Relaxed structures from a DFT study of SiMe4 adsorbed on amorphous InGaZnO4 with 6.9 OH per nm²

They can include metastable forms and reference structures, such as a clean host or a free molecule. Learned potentials proposed many of the starting structures, and made any amorphous part.

A slab (C4Ga12H26In12O55SiZn12), relaxed in r2SCAN+rVV10 with the first 49 atoms held:
122
Lattice="10.829 0 0 0.3179 10.7511 0 0 0 33" pbc="T T F"
H 6.159 1.301 5.038
H 9.985 6.903 5
O 6.706 1.677 5.732
H 1.831 8.44 5.737
O 10.09 6.826 5.95
H 6.772 5.285 6.134
O 8.868 9.608 6.05
O 2.513 8.651 6.381
H 3.297 10.146 6.561
Zn 3.717 7.121 6.902
Zn 6.086 3.032 7.03
O 6.423 4.947 6.963
O 2.601 5.678 7.016
In 7.698 0.346 7.124
Zn 0.766 6.134 7.088
Ga 9.493 8.29 7.071
O 3.888 10.652 7.162
O 5.386 7.717 7.442
O 4.489 2.702 8.114
O 0.259 7.92 8.051
O 1.716 3.176 8.243
Zn 1.709 9.127 8.236
Ga 4.83 9.322 8.173
O 7.258 2.042 8.269
In 2.622 1.39 8.402
H 9.552 5.044 8.396
O 10.501 5.272 8.447
O 8.415 7.617 8.45
O 6.345 10.305 8.376
In 3.377 4.463 8.578
In 6.727 6.307 8.645
O 9.246 10.389 8.787
O 0.994 0.127 8.881
O 3.435 8.629 9.243
In 5.629 1.426 9.6
O 8.09 4.944 9.619
O 4.987 5.459 9.582
Ga 10.218 0.599 9.681
O 9.913 2.411 9.734
Zn 8.079 2.971 9.749
In 10.23 7.105 9.838
In 7.68 9.351 9.783
In 0.573 3.853 9.89
O 3.678 0.929 10.12
O 2.184 5.177 10.183
Zn 4.381 7.154 10.381
O 6.287 7.765 10.385
O 6.467 2.804 10.964
Zn 2.419 8.977 10.968
O 0.566 8.505 10.878
O 6.59 0.077 10.974
O 1.533 2.355 11.115
O 10.402 5.541 11.213
Zn 5.676 4.575 11.282
Ga 8.679 4.983 11.434
O 8.768 8.321 11.441
O 9.957 0.344 11.521
Ga 2.888 1.191 11.86
O 3.294 7.319 11.901
Ga 7.119 7.546 12.085
Ga 10.282 9.337 12.078
O 8.908 3.304 12.189
O 7.183 5.718 12.215
In 2.295 5.434 12.28
O 3.041 10.11 12.327
In 10.75 2.176 12.447
In 6.527 1.248 12.605
O 4.251 4.605 12.633
O 4.446 1.654 12.863
Zn 4.092 8.609 13.15
O 5.997 8.487 13.182
O 1.627 1.342 13.457
O 0.965 4.065 13.528
Ga 4.725 3.251 13.74
O 1.325 6.585 13.848
O 10.81 9.624 13.821
O 6.589 2.938 14.012
Ga 8.39 3.356 13.987
O 7.389 0.042 14.113
Zn 1.901 10.302 14.192
H 1.868 7.263 14.303
O 9.709 2.094 14.427
O 8.368 7.925 14.461
O 9.105 4.928 14.551
Ga 7.002 9.164 14.578
Zn 9.215 0.289 14.729
O 2.915 8.691 14.737
Ga 0.203 5.34 14.764
In 1.514 2.572 15.097
O 3.6 3.22 15.231
Zn 10.295 8.408 15.225
Ga 8.473 6.389 15.5
H 3.408 8.767 15.562
O 10.293 6.673 15.946
O 1.452 0.685 16.025
H 4.033 3.318 16.087
O 5.979 8.998 16.075
O 0.869 4.228 16.215
O 10.02 10.039 16.341
H 0.662 0.426 16.521
H 6.015 2.528 16.465
O 7.107 6.111 16.621
H 6.589 6.927 16.682
H 6.015 9.758 16.661
H 9.15 2.738 16.817
H 0.23 4.144 16.932
H 9.416 9.981 17.085
H 5.897 4.093 17.292
C 5.907 3.01 17.442
H 7.407 0.271 17.505
H 8.901 4.247 17.727
C 8.951 3.156 17.809
H 4.967 2.683 17.899
C 7.396 0.629 18.54
Si 7.345 2.507 18.526
H 9.79 2.892 18.461
H 6.516 0.202 19.028
H 8.28 0.237 19.051
H 7.09 4.266 20.243
C 7.127 3.175 20.257
H 6.199 2.816 20.709
H 7.951 2.878 20.909

A slab (C4Ga12H26In12O55SiZn12), relaxed in r2SCAN+rVV10 with the first 49 atoms held:
122
Lattice="10.829 0 0 0.3179 10.7511 0 0 0 33" pbc="T T F"
H 6.159 1.301 5.038
H 9.985 6.903 5
O 6.706 1.677 5.732
H 1.831 8.44 5.737
O 10.09 6.826 5.95
H 6.772 5.285 6.134
O 8.868 9.608 6.05
O 2.513 8.651 6.381
H 3.297 10.146 6.561
Zn 3.717 7.121 6.902
Zn 6.086 3.032 7.03
O 6.423 4.947 6.963
O 2.601 5.678 7.016
In 7.698 0.346 7.124
Zn 0.766 6.134 7.088
Ga 9.493 8.29 7.071
O 3.888 10.652 7.162
O 5.386 7.717 7.442
O 4.489 2.702 8.114
O 0.259 7.92 8.051
O 1.716 3.176 8.243
Zn 1.709 9.127 8.236
Ga 4.83 9.322 8.173
O 7.258 2.042 8.269
In 2.622 1.39 8.402
H 9.552 5.044 8.396
O 10.501 5.272 8.447
O 8.415 7.617 8.45
O 6.345 10.305 8.376
In 3.377 4.463 8.578
In 6.727 6.307 8.645
O 9.246 10.389 8.787
O 0.994 0.127 8.881
O 3.435 8.629 9.243
In 5.629 1.426 9.6
O 8.09 4.944 9.619
O 4.987 5.459 9.582
Ga 10.218 0.599 9.681
O 9.913 2.411 9.734
Zn 8.079 2.971 9.749
In 10.23 7.105 9.838
In 7.68 9.351 9.783
In 0.573 3.853 9.89
O 3.678 0.929 10.12
O 2.184 5.177 10.183
Zn 4.381 7.154 10.381
O 6.287 7.765 10.385
O 6.467 2.804 10.964
Zn 2.419 8.977 10.968
O 0.555 8.511 10.887
O 6.585 0.075 10.973
O 1.539 2.357 11.112
O 10.398 5.538 11.207
Zn 5.672 4.569 11.294
Ga 8.678 4.98 11.436
O 9.96 0.343 11.525
O 8.753 8.313 11.484
Ga 2.894 1.19 11.865
O 3.314 7.322 11.905
Ga 7.088 7.533 12.066
Ga 10.271 9.34 12.098
O 8.903 3.305 12.202
O 7.179 5.711 12.211
In 2.324 5.426 12.272
O 3.06 10.107 12.316
In 10.748 2.186 12.439
In 6.55 1.264 12.601
O 4.264 4.594 12.661
O 4.455 1.647 12.878
O 6.022 8.423 13.236
Zn 4.108 8.62 13.161
O 1.612 1.324 13.444
O 0.979 4.062 13.511
Ga 4.73 3.232 13.774
O 1.343 6.592 13.796
O 10.761 9.601 13.855
O 7.438 0.005 14.039
O 6.607 2.947 14.021
Ga 8.407 3.397 14.013
H 1.848 7.302 14.248
Zn 1.866 10.29 14.184
O 9.733 2.135 14.448
O 9.125 5.003 14.505
Ga 6.925 9.226 14.647
Zn 9.213 0.328 14.731
Ga 0.224 5.37 14.709
O 2.881 8.695 14.707
O 8.242 7.996 14.981
In 1.485 2.55 15.088
O 3.617 3.105 15.28
H 3.62 5.932 15.373
Zn 10.233 8.476 15.359
H 3.39 8.81 15.518
H 4.926 7.081 15.616
Ga 8.559 6.329 15.699
H 3.72 3.837 15.9
O 5.633 9.491 15.902
O 1.419 0.669 16.011
H 5.229 5.389 15.95
C 4.468 6.175 16.021
O 10.395 6.689 15.951
H 5.508 10.424 16.098
O 0.938 4.274 16.163
O 10.024 10.153 16.399
H 0.63 0.418 16.515
O 7.524 5.568 16.937
H 0.431 4.321 16.979
H 9.379 10.114 17.11
H 1.617 7.204 17.213
H 6.957 6.204 17.381
H 2.664 8.592 17.562
Si 3.923 6.45 17.8
C 2.423 7.566 17.858
H 2.688 4.296 18.047
H 5.76 8.069 18.221
H 4.382 4.116 18.529
C 3.517 4.785 18.565
C 5.303 7.252 18.789
H 2.031 7.615 18.878
H 6.08 6.547 19.098
H 3.231 4.892 19.614
H 4.897 7.684 19.707

A slab (C4Ga12H26In12O55SiZn12), relaxed in r2SCAN+rVV10 with the first 49 atoms held:
122
Lattice="10.829 0 0 0.3179 10.7511 0 0 0 33" pbc="T T F"
H 6.159 1.301 5.038
H 9.985 6.903 5
O 6.706 1.677 5.732
H 1.831 8.44 5.737
O 10.09 6.826 5.95
H 6.772 5.285 6.134
O 8.868 9.608 6.05
O 2.513 8.651 6.381
H 3.297 10.146 6.561
Zn 3.717 7.121 6.902
Zn 6.086 3.032 7.03
O 6.423 4.947 6.963
O 2.601 5.678 7.016
In 7.698 0.346 7.124
Zn 0.766 6.134 7.088
Ga 9.493 8.29 7.071
O 3.888 10.652 7.162
O 5.386 7.717 7.442
O 4.489 2.702 8.114
O 0.259 7.92 8.051
O 1.716 3.176 8.243
Zn 1.709 9.127 8.236
Ga 4.83 9.322 8.173
O 7.258 2.042 8.269
In 2.622 1.39 8.402
H 9.552 5.044 8.396
O 10.501 5.272 8.447
O 8.415 7.617 8.45
O 6.345 10.305 8.376
In 3.377 4.463 8.578
In 6.727 6.307 8.645
O 9.246 10.389 8.787
O 0.994 0.127 8.881
O 3.435 8.629 9.243
In 5.629 1.426 9.6
O 8.09 4.944 9.619
O 4.987 5.459 9.582
Ga 10.218 0.599 9.681
O 9.913 2.411 9.734
Zn 8.079 2.971 9.749
In 10.23 7.105 9.838
In 7.68 9.351 9.783
In 0.573 3.853 9.89
O 3.678 0.929 10.12
O 2.184 5.177 10.183
Zn 4.381 7.154 10.381
O 6.287 7.765 10.385
O 6.467 2.804 10.964
Zn 2.419 8.977 10.968
O 0.565 8.506 10.878
O 6.59 0.076 10.974
O 1.533 2.354 11.115
O 10.402 5.542 11.213
Zn 5.675 4.574 11.282
Ga 8.68 4.984 11.434
O 8.767 8.32 11.449
O 9.957 0.343 11.522
Ga 2.889 1.191 11.861
O 3.294 7.318 11.901
Ga 7.115 7.545 12.081
Ga 10.282 9.337 12.082
O 8.909 3.304 12.189
O 7.183 5.718 12.215
In 2.296 5.434 12.281
O 3.042 10.109 12.326
In 10.751 2.175 12.447
In 6.531 1.251 12.604
O 4.251 4.605 12.634
O 4.448 1.654 12.864
O 5.999 8.482 13.183
Zn 4.092 8.609 13.15
O 1.626 1.34 13.457
O 0.97 4.066 13.528
Ga 4.727 3.252 13.742
O 1.323 6.587 13.846
O 10.807 9.62 13.827
O 6.592 2.941 14.011
Ga 8.393 3.361 13.988
O 7.389 0.043 14.111
Zn 1.901 10.301 14.195
H 1.865 7.267 14.302
O 9.709 2.096 14.425
O 9.109 4.937 14.543
O 8.354 7.941 14.52
Ga 6.984 9.175 14.586
Zn 9.214 0.29 14.729
O 2.917 8.693 14.738
Ga 0.205 5.343 14.763
In 1.519 2.574 15.095
O 3.604 3.228 15.235
Zn 10.288 8.416 15.247
Ga 8.477 6.384 15.518
H 3.424 8.772 15.555
O 1.463 0.688 16.027
O 10.297 6.673 15.954
H 4.051 3.257 16.089
O 5.915 9.054 16.054
O 0.868 4.228 16.212
O 10.036 10.057 16.349
H 0.672 0.429 16.522
H 6.03 2.395 16.458
O 7.122 6.043 16.637
H 5.891 9.855 16.584
H 6.577 6.836 16.727
H 9.161 2.659 16.814
H 0.235 4.151 16.935
H 9.437 10.009 17.099
H 5.886 3.977 17.251
C 5.912 2.896 17.425
H 7.404 0.161 17.621
H 8.874 4.192 17.669
C 8.95 3.107 17.791
H 4.975 2.566 17.887
Si 7.355 2.455 18.531
H 9.794 2.886 18.453
C 7.433 0.582 18.633
H 8.342 0.228 19.127
H 6.581 0.169 19.178
C 7.121 3.195 20.23
H 7.074 4.284 20.169
H 6.195 2.846 20.694
H 7.946 2.934 20.898

A slab (C4Ga12H26In12O55SiZn12), relaxed in r2SCAN+rVV10 with the first 49 atoms held:
122
Lattice="10.829 0 0 0.3179 10.7511 0 0 0 33" pbc="T T F"
H 6.159 1.301 5.038
H 9.985 6.903 5
O 6.706 1.677 5.732
H 1.831 8.44 5.737
O 10.09 6.826 5.95
H 6.772 5.285 6.134
O 8.868 9.608 6.05
O 2.513 8.651 6.381
H 3.297 10.146 6.561
Zn 3.717 7.121 6.902
Zn 6.086 3.032 7.03
O 6.423 4.947 6.963
O 2.601 5.678 7.016
In 7.698 0.346 7.124
Zn 0.766 6.134 7.088
Ga 9.493 8.29 7.071
O 3.888 10.652 7.162
O 5.386 7.717 7.442
O 4.489 2.702 8.114
O 0.259 7.92 8.051
O 1.716 3.176 8.243
Zn 1.709 9.127 8.236
Ga 4.83 9.322 8.173
O 7.258 2.042 8.269
In 2.622 1.39 8.402
H 9.552 5.044 8.396
O 10.501 5.272 8.447
O 8.415 7.617 8.45
O 6.345 10.305 8.376
In 3.377 4.463 8.578
In 6.727 6.307 8.645
O 9.246 10.389 8.787
O 0.994 0.127 8.881
O 3.435 8.629 9.243
In 5.629 1.426 9.6
O 8.09 4.944 9.619
O 4.987 5.459 9.582
Ga 10.218 0.599 9.681
O 9.913 2.411 9.734
Zn 8.079 2.971 9.749
In 10.23 7.105 9.838
In 7.68 9.351 9.783
In 0.573 3.853 9.89
O 3.678 0.929 10.12
O 2.184 5.177 10.183
Zn 4.381 7.154 10.381
O 6.287 7.765 10.385
O 6.467 2.804 10.964
Zn 2.419 8.977 10.968
O 0.555 8.511 10.887
O 6.585 0.075 10.972
O 1.539 2.358 11.113
O 10.398 5.538 11.207
Zn 5.673 4.57 11.293
Ga 8.678 4.98 11.436
O 9.961 0.344 11.525
O 8.753 8.313 11.484
Ga 2.895 1.19 11.865
O 3.314 7.322 11.905
Ga 7.088 7.535 12.067
Ga 10.271 9.34 12.098
O 8.904 3.305 12.203
O 7.179 5.712 12.211
In 2.325 5.427 12.272
O 3.059 10.108 12.315
In 10.749 2.186 12.44
In 6.552 1.265 12.6
O 4.265 4.593 12.66
O 4.456 1.646 12.879
O 6.022 8.426 13.236
Zn 4.109 8.623 13.159
O 1.614 1.325 13.444
O 0.98 4.063 13.511
Ga 4.731 3.232 13.773
O 1.341 6.594 13.794
O 10.763 9.603 13.855
O 7.44 0.006 14.037
O 6.608 2.947 14.021
Ga 8.408 3.397 14.014
H 1.847 7.304 14.246
Zn 1.866 10.292 14.187
O 9.735 2.136 14.448
O 9.127 5.003 14.505
Ga 6.925 9.229 14.646
Zn 9.214 0.329 14.733
Ga 0.225 5.371 14.711
O 2.88 8.696 14.706
O 8.243 7.998 14.974
In 1.489 2.551 15.089
O 3.618 3.113 15.279
H 3.589 5.94 15.401
Zn 10.234 8.476 15.356
H 3.388 8.816 15.519
H 4.902 7.087 15.618
Ga 8.557 6.331 15.693
H 3.714 3.857 15.886
O 5.638 9.493 15.906
O 1.422 0.671 16.013
H 5.197 5.401 15.984
C 4.441 6.191 16.042
O 10.392 6.69 15.951
H 5.521 10.426 16.11
O 0.944 4.277 16.163
O 10.025 10.153 16.398
H 0.634 0.42 16.518
O 7.505 5.577 16.922
H 0.443 4.325 16.983
H 9.381 10.113 17.11
H 1.592 7.239 17.24
H 6.944 6.22 17.363
H 2.638 8.633 17.564
Si 3.901 6.492 17.82
C 2.403 7.61 17.873
H 2.673 4.337 18.078
H 5.737 8.116 18.212
H 4.363 4.17 18.573
C 3.495 4.834 18.599
C 5.29 7.301 18.789
H 2.019 7.67 18.896
H 6.073 6.598 19.087
H 3.2 4.947 19.645
H 4.896 7.733 19.713
